Relaxed surfaces of Ga4Co3 (I-4m2)

Miller indices refer to the conventional cell with roughly a = 2.9 Å, c = 43.0 Å. A slab's termination, or an adsorbate's site, needn't be the most stable one. Unless it was free, the lattice is the bulk crystal's, which may come from another functional.

A (001) slab (12 Co and 16 Ga atoms), relaxed in RPBE with the first 14 atoms held:
28
Lattice="2.8921 0 0 0 5.7329 0 0 0 34.1808" pbc="T T F"
Ga 0 0.373 5.781
Ga 0 3.24 5.781
Ga 1.446 1.46 8.076
Ga 1.446 4.327 8.076
Co 0 0.01 9.615
Co 0 2.877 9.615
Ga 1.446 1.443 11.097
Ga 1.446 4.31 11.097
Co 0 0.01 12.587
Co 0 2.877 12.587
Ga 1.446 1.443 14.063
Ga 1.446 4.31 14.063
Co 0 0.01 15.541
Co 0 2.876 15.541
Ga 1.446 1.443 17.019
Ga 1.446 4.309 17.019
Co 0 0.01 18.497
Co 0 2.876 18.497
Ga 1.446 1.443 19.978
Ga 1.446 4.309 19.978
Co 0 0.009 21.452
Co 0 2.876 21.452
Ga 1.446 1.443 22.951
Ga 1.446 4.309 22.951
Co 0 0.01 24.46
Co 0 2.876 24.46
Ga 1.446 1.443 25.938
Ga 1.446 4.309 25.938

A (001) slab with C added as an adsorbate (1 C, 36 Co and 48 Ga atoms, net moment 0.5 μB), relaxed in RPBE with the first 42 atoms held:
85
Lattice="2.8921 5.7329 0 -5.7843 5.7329 0 0 0 34.1808" pbc="T T F"
Ga 0 0.373 5.781
Ga -2.892 3.24 5.781
Ga 0 3.24 5.781
Ga -2.892 6.106 5.781
Ga 0 6.106 5.781
Ga -2.892 8.973 5.781
Ga -1.446 1.46 8.076
Ga -4.338 4.327 8.076
Ga -1.446 4.327 8.076
Ga 1.446 4.327 8.076
Ga -4.338 7.193 8.076
Ga -1.446 7.193 8.076
Co 0 0.01 9.615
Co -2.892 2.877 9.615
Co 0 2.877 9.615
Co -2.892 5.743 9.615
Co 0 5.743 9.615
Co -2.892 8.61 9.615
Ga -1.446 1.443 11.097
Ga -4.338 4.31 11.097
Ga -1.446 4.31 11.097
Ga 1.446 4.31 11.097
Ga -4.338 7.176 11.097
Ga -1.446 7.176 11.097
Co 0 0.01 12.587
Co -2.892 2.877 12.587
Co 0 2.877 12.587
Co -2.892 5.743 12.587
Co 0 5.743 12.587
Co -2.892 8.61 12.587
Ga -1.446 1.443 14.063
Ga -4.338 4.31 14.063
Ga -1.446 4.31 14.063
Ga 1.446 4.31 14.063
Ga -4.338 7.176 14.063
Ga -1.446 7.176 14.063
Co 0 0.01 15.541
Co -2.892 2.876 15.541
Co 0 2.876 15.541
Co -2.892 5.743 15.541
Co 0 5.743 15.541
Co -2.892 8.609 15.541
Ga -1.449 1.445 17.02
Ga -4.336 4.308 17.02
Ga -1.448 4.308 17.02
Ga 1.445 4.309 17.018
Ga -4.338 7.177 17.019
Ga -1.445 7.178 17.02
Co 0 0.01 18.483
Co -2.893 2.877 18.515
Co -0.004 2.876 18.495
Co -2.89 5.743 18.495
Co -0.003 5.743 18.495
Co -2.889 8.61 18.495
Ga -1.448 1.443 19.98
Ga -4.337 4.31 19.98
Ga -1.448 4.307 19.984
Ga 1.445 4.305 19.971
Ga -4.338 7.181 19.971
Ga -1.445 7.179 19.984
Co -0.001 0.01 21.441
Co -2.893 2.876 21.472
Co 0.008 2.859 21.451
Co 0.011 5.723 21.452
Co -2.904 5.763 21.452
Co -2.902 8.628 21.451
Ga -1.444 4.33 22.923
Ga -1.45 7.155 22.923
Ga 1.462 4.327 22.97
Ga -4.353 4.377 22.961
Ga 1.46 7.109 22.961
Ga -4.355 7.16 22.969
Co -2.893 2.877 24.251
Co -0.034 2.843 24.369
Co -2.86 8.643 24.369
Co -0.014 5.662 24.504
Co -2.881 5.825 24.505
Co -0.001 0.01 24.775
Ga 1.403 4.19 25.934
Ga -1.48 4.272 25.884
Ga -1.415 7.215 25.885
Ga -4.297 7.296 25.934
Ga -4.275 4.289 25.955
Ga 1.381 7.197 25.956
C -2.893 2.877 26.556

A (001) slab (36 Co and 48 Ga atoms, net moment 0.7 μB), relaxed in RPBE with the first 42 atoms held:
84
Lattice="2.8921 5.7329 0 -5.7843 5.7329 0 0 0 34.1808" pbc="T T F"
Ga 0 0.373 5.781
Ga -2.892 3.24 5.781
Ga 0 3.24 5.781
Ga -2.892 6.106 5.781
Ga 0 6.106 5.781
Ga -2.892 8.973 5.781
Ga -1.446 1.46 8.076
Ga -4.338 4.327 8.076
Ga -1.446 4.327 8.076
Ga 1.446 4.327 8.076
Ga -4.338 7.193 8.076
Ga -1.446 7.193 8.076
Co 0 0.01 9.615
Co -2.892 2.877 9.615
Co 0 2.877 9.615
Co -2.892 5.743 9.615
Co 0 5.743 9.615
Co -2.892 8.61 9.615
Ga -1.446 1.443 11.097
Ga -4.338 4.31 11.097
Ga -1.446 4.31 11.097
Ga 1.446 4.31 11.097
Ga -4.338 7.176 11.097
Ga -1.446 7.176 11.097
Co 0 0.01 12.587
Co -2.892 2.877 12.587
Co 0 2.877 12.587
Co -2.892 5.743 12.587
Co 0 5.743 12.587
Co -2.892 8.61 12.587
Ga -1.446 1.443 14.063
Ga -4.338 4.31 14.063
Ga -1.446 4.31 14.063
Ga 1.446 4.31 14.063
Ga -4.338 7.176 14.063
Ga -1.446 7.176 14.063
Co 0 0.01 15.541
Co -2.892 2.876 15.541
Co 0 2.876 15.541
Co -2.892 5.743 15.541
Co 0 5.743 15.541
Co -2.892 8.609 15.541
Ga -1.446 1.444 17.021
Ga -4.338 4.309 17.021
Ga -1.446 4.309 17.021
Ga 1.446 4.309 17.021
Ga -4.338 7.177 17.021
Ga -1.446 7.177 17.021
Co 0 0.01 18.494
Co -2.892 2.876 18.499
Co 0 2.876 18.499
Co -2.892 5.743 18.494
Co 0 5.742 18.494
Co -2.892 8.61 18.499
Ga -1.446 1.444 19.982
Ga -4.339 4.308 19.982
Ga -1.446 4.308 19.982
Ga 1.446 4.308 19.982
Ga -4.338 7.177 19.982
Ga -1.446 7.177 19.982
Co 0 0.01 21.456
Co -2.892 2.876 21.453
Co 0 2.876 21.457
Co -2.892 5.744 21.451
Co 0 5.742 21.451
Co -2.892 8.61 21.457
Ga -4.34 4.333 22.955
Ga -1.445 4.331 22.954
Ga 1.447 4.33 22.957
Ga -4.339 7.155 22.957
Ga -1.447 7.154 22.954
Ga 1.447 7.153 22.955
Co -2.892 2.876 24.382
Co -0.003 2.878 24.398
Co -2.89 8.608 24.398
Co -2.891 5.741 24.539
Co -0.001 5.745 24.539
Co 0 0.01 24.55
Ga -1.453 1.494 25.94
Ga -1.45 4.264 25.949
Ga 1.443 4.263 25.933
Ga -4.335 7.222 25.933
Ga -1.442 7.222 25.95
Ga -1.439 9.992 25.94

A (001) slab with O added as an adsorbate (36 Co, 48 Ga and 1 O atoms, net moment 0.5 μB), relaxed in RPBE with the first 42 atoms held:
85
Lattice="2.8921 5.7329 0 -5.7843 5.7329 0 0 0 34.1808" pbc="T T F"
Ga 0 0.373 5.781
Ga -2.892 3.24 5.781
Ga 0 3.24 5.781
Ga -2.892 6.106 5.781
Ga 0 6.106 5.781
Ga -2.892 8.973 5.781
Ga -1.446 1.46 8.076
Ga -4.338 4.327 8.076
Ga -1.446 4.327 8.076
Ga 1.446 4.327 8.076
Ga -4.338 7.193 8.076
Ga -1.446 7.193 8.076
Co 0 0.01 9.615
Co -2.892 2.877 9.615
Co 0 2.877 9.615
Co -2.892 5.743 9.615
Co 0 5.743 9.615
Co -2.892 8.61 9.615
Ga -1.446 1.443 11.097
Ga -4.338 4.31 11.097
Ga -1.446 4.31 11.097
Ga 1.446 4.31 11.097
Ga -4.338 7.176 11.097
Ga -1.446 7.176 11.097
Co 0 0.01 12.587
Co -2.892 2.877 12.587
Co 0 2.877 12.587
Co -2.892 5.743 12.587
Co 0 5.743 12.587
Co -2.892 8.61 12.587
Ga -1.446 1.443 14.063
Ga -4.338 4.31 14.063
Ga -1.446 4.31 14.063
Ga 1.446 4.31 14.063
Ga -4.338 7.176 14.063
Ga -1.446 7.176 14.063
Co 0 0.01 15.541
Co -2.892 2.876 15.541
Co 0 2.876 15.541
Co -2.892 5.743 15.541
Co 0 5.743 15.541
Co -2.892 8.609 15.541
Ga -1.445 1.443 17.022
Ga -4.337 4.311 17.022
Ga -1.445 4.311 17.022
Ga 1.447 4.311 17.022
Ga -4.338 7.175 17.022
Ga -1.445 7.175 17.022
Co 0.001 0.011 18.503
Co -2.89 2.877 18.495
Co 0.001 2.877 18.494
Co -2.89 5.743 18.503
Co 0.002 5.743 18.5
Co -2.891 8.61 18.49
Ga -1.443 1.442 19.987
Ga -4.336 4.312 19.985
Ga -1.444 4.311 19.987
Ga 1.448 4.313 19.983
Ga -4.337 7.175 19.985
Ga -1.445 7.173 19.983
Co -2.897 2.875 21.461
Co 0.01 2.879 21.463
Co -5.779 5.74 21.463
Co -2.893 5.747 21.463
Co 0.002 5.744 21.458
Co -2.89 8.609 21.453
Ga -1.437 1.486 22.956
Ga -1.449 4.27 22.955
Ga 1.462 4.262 22.968
Ga -4.326 7.212 22.978
Ga -1.458 7.225 22.968
Ga -1.45 10.008 22.976
Co 0.003 5.745 24.312
Co 0.003 0.006 24.351
Co -2.886 5.745 24.355
Co 0.031 2.842 24.638
Co -2.916 2.911 24.631
Co -2.888 8.611 24.725
Ga -1.425 4.389 25.871
Ga 1.43 4.404 25.907
Ga -1.424 7.085 25.909
Ga 1.429 7.098 25.871
Ga -4.341 4.386 26.036
Ga -4.327 7.103 26.038
O -4.333 5.743 27.336
